Relaxed surfaces of IrTe2 (Pa-3)

Miller indices refer to the conventional cell with roughly a = 6.5 Å. A slab's termination, or an adsorbate's site, needn't be the most stable one. Unless it was free, the lattice is the bulk crystal's, which may come from another functional.

A (100) slab with NH3 added as an adsorbate (H3Ir8NTe16), relaxed in RPBE with the first 12 atoms held:
28
Lattice="6.5832 0 0 0 6.5832 0 0 0 25.9408" pbc="T T F"
Te 2.312 2.27 5.892
Te 0.98 5.561 5.892
Ir 0.077 3.255 6.967
Ir 3.214 6.547 6.967
Te 5.743 0.788 7.492
Te 4.131 4.08 7.492
Te 2.418 0.944 9.247
Te 0.873 4.236 9.247
Ir 0.003 0.085 10.109
Ir 3.288 3.377 10.109
Te 5.748 2.533 10.908
Te 4.127 5.824 10.908
Te 2.448 2.519 12.528
Te 0.848 5.813 12.508
Ir 0.001 3.37 13.349
Ir 3.285 0.086 13.361
Te 5.729 0.942 14.168
Te 4.152 4.22 14.248
Te 2.485 0.827 15.894
Te 0.822 4.16 15.856
Ir 0.013 0.022 16.442
Ir 3.32 3.36 16.572
Te 5.679 2.257 17.589
Te 4.418 5.675 17.63
N 2.569 2.949 18.635
H 1.54 2.941 18.672
H 2.897 2.038 18.971
H 2.903 3.661 19.291
